Relaxed surfaces of Si3SnO8 (P3221)

Miller indices refer to the conventional cell with roughly a = 10.0 Å, c = 5.7 Å. A slab's termination, or an adsorbate's site, needn't be the most stable one. Unless it was free, the lattice is the bulk crystal's, which may come from another functional.

A (20-21) slab (72 O, 27 Si and 9 Sn atoms), relaxed in r2SCAN with the first 36 atoms held:
108
Lattice="10.121 0 0 5.0605 14.2147 0 0 0 24.2565" pbc="T T F"
O 6.134 3.229 10.59
O 8.847 10.684 10.646
O 13.807 10.692 10.845
O 11.343 3.496 11.078
Si 3.747 5.679 11.575
Sn 11.339 13.048 11.617
O 4.313 1.725 11.704
Si 8.728 5.854 11.728
O 6.604 8.736 11.708
O 11.985 9.034 11.655
Si 6.169 13.19 11.812
Si 5.266 3.027 11.936
O 4.709 6.937 11.906
O 7.356 0.379 12.033
O 9.399 2.02 12.037
O 9.531 7.225 12.038
O 2.122 0.212 12.126
O 7.182 6.13 12.13
Sn 7.685 10.278 12.128
Si 12.908 10.278 12.128
O 4.338 4.322 12.22
O 2.295 5.963 12.224
O 9.531 13.331 12.219
Si 10.327 3.315 12.321
Si 6.169 7.367 12.444
O 14.83 13.619 12.351
Si 3.667 0.488 12.529
O 6.604 11.82 12.549
O 9.374 4.617 12.552
Sn 11.339 7.509 12.639
O 11.985 11.522 12.601
Si 8.807 0.663 12.682
O 6.282 2.846 13.178
O 3.686 9.865 13.412
O 8.847 9.872 13.61
O 11.195 3.113 13.666
O 4.719 0.063 7.523
O 9.507 6.857 7.58
O 12.572 7.021 7.751
O 14.805 14.163 7.931
O 2.466 1.776 8.149
O 7.017 4.278 8.233
O 9.612 9.478 8.339
Si 3.978 1.269 8.404
O 4.917 2.585 8.437
O 11.741 4.645 8.398
Sn 11.039 8.158 8.393
O 8.779 11.986 8.401
Sn 8.158 5.862 8.501
O 4.25 11.576 8.575
O 7.292 1.624 8.662
O 12.325 9.748 8.703
Si 8.771 0.986 8.85
Si 9.699 13.254 8.836
O 7.099 9.963 8.92
O 9.646 2.316 9.05
Si 6.4 2.973 9
Si 2.275 5.992 9.022
O 6.736 7.232 9.002
Si 8.663 10.518 9.045
Si 4.691 13.026 9.147
Sn 1.335 2.942 9.225
Si 6.216 8.681 9.178
O 4.684 8.987 9.157
Si 13.715 10.243 9.267
O 3.865 0.219 9.693
O 10.994 12.753 9.676
O 3.567 5.579 9.948
O 11.357 6.916 9.93
O 13.686 13.945 9.94
O 8.816 5.342 10.217
O 5.971 12.889 10.191
O 3.756 1 14.04
O 5.971 7.667 14.065
O 8.627 0.763 14.309
O 3.565 6.611 14.316
O 11.357 13.641 14.326
O 8.926 6.123 14.563
O 10.994 7.803 14.58
Sn 6.395 3.4 15.032
Si 13.715 10.314 14.99
Si 4.691 7.531 15.109
O 4.684 11.569 15.099
Si 6.216 11.875 15.079
Si 7.335 0.35 15.234
O 4.585 4.026 15.207
Si 8.663 10.038 15.212
Si 1.339 3.369 15.257
O 7.099 10.594 15.336
O 6.736 13.324 15.254
Si 3.71 5.356 15.407
Si 9.699 7.303 15.421
O 2.231 4.718 15.595
O 12.325 10.809 15.554
O 4.25 8.981 15.681
Sn 3.098 0.48 15.756
O 9.977 3.757 15.82
O 6.68 1.697 15.858
Si 9.039 5.073 15.853
O 8.779 8.571 15.855
O 9.612 11.079 15.917
Sn 11.039 12.398 15.864
O 1.957 2.064 16.023
O 7.526 4.566 16.108
O 4.684 6.394 16.326
O 12.572 13.536 16.505
O 9.78 6.279 16.733
O 9.507 13.699 16.676

A (10-10) slab (48 O, 18 Si and 6 Sn atoms), relaxed in r2SCAN with the first 37 atoms held:
72
Lattice="5.5954 0 0 0 10.121 0 0 0 31.5849" pbc="T T F"
O 3.265 5.808 11.36
Si 1.633 9.915 11.855
Si 2.097 4.855 11.979
O 0.466 0.747 12.475
O 0.902 5.783 12.555
O 2.257 8.899 12.944
O 2.768 3.987 13.164
O 5.204 7.826 13.564
O 5.13 2.939 13.74
Si 0 1.393 13.886
Si 0.232 6.375 13.899
Sn 3.73 8.903 14.19
Si 3.962 3.952 14.255
O 4.633 5.412 14.415
O 4.324 0.59 14.488
O 1.271 1.274 14.883
O 1.399 6.435 15.034
O 3.338 3.517 15.68
O 3.136 8.257 15.905
Sn 1.865 2.436 16.3
Si 1.865 7.335 16.3
O 0.594 8.257 16.694
O 0.392 3.517 16.919
O 2.331 6.435 17.565
O 2.459 1.274 17.717
O 5.001 0.59 18.111
O 4.693 5.412 18.185
Si 5.363 3.952 18.344
Sn 0 8.903 18.41
Si 3.73 1.393 18.713
Si 3.498 6.375 18.7
O 4.196 2.939 18.859
O 4.122 7.826 19.036
O 0.963 3.987 19.435
O 1.473 8.899 19.655
O 2.828 5.783 20.044
O 3.265 0.747 20.125
Sn 0.92 6.874 7.738
O 5.574 8.579 8.246
O 0.61 3.557 8.303
O 3.168 4.215 8.535
O 2.377 6.971 9.137
Si 1.958 3.38 9.161
O 2.387 1.838 9.318
Sn 4.851 4.173 9.549
O 4.997 6.116 9.487
O 4.682 0.546 9.569
Si 5.284 9.17 9.692
Si 3.61 6.85 10.115
Si 3.606 1.451 10.334
O 4.19 8.291 10.555
O 1.064 9.2 10.556
O 1.475 4.004 10.685
O 4.312 2.833 10.839
O 2.923 0.749 11.585
Si 1.686 4.773 20.632
Si 2.243 9.8 20.786
O 2.392 3.577 21.418
O 1.087 0.574 21.488
O 0.505 5.527 21.47
O 3.197 8.986 21.845
O 4.801 2.082 22.759
Si 0.454 1.067 22.902
Si 5.418 5.675 22.965
O 4.887 7.223 22.985
Sn 3.137 3.051 23.088
Si 4.168 8.675 23.156
O 4.119 4.755 23.391
O 5.362 9.779 23.429
O 1.715 1.792 23.707
O 1 5.173 23.951
O 3.192 8.724 24.435
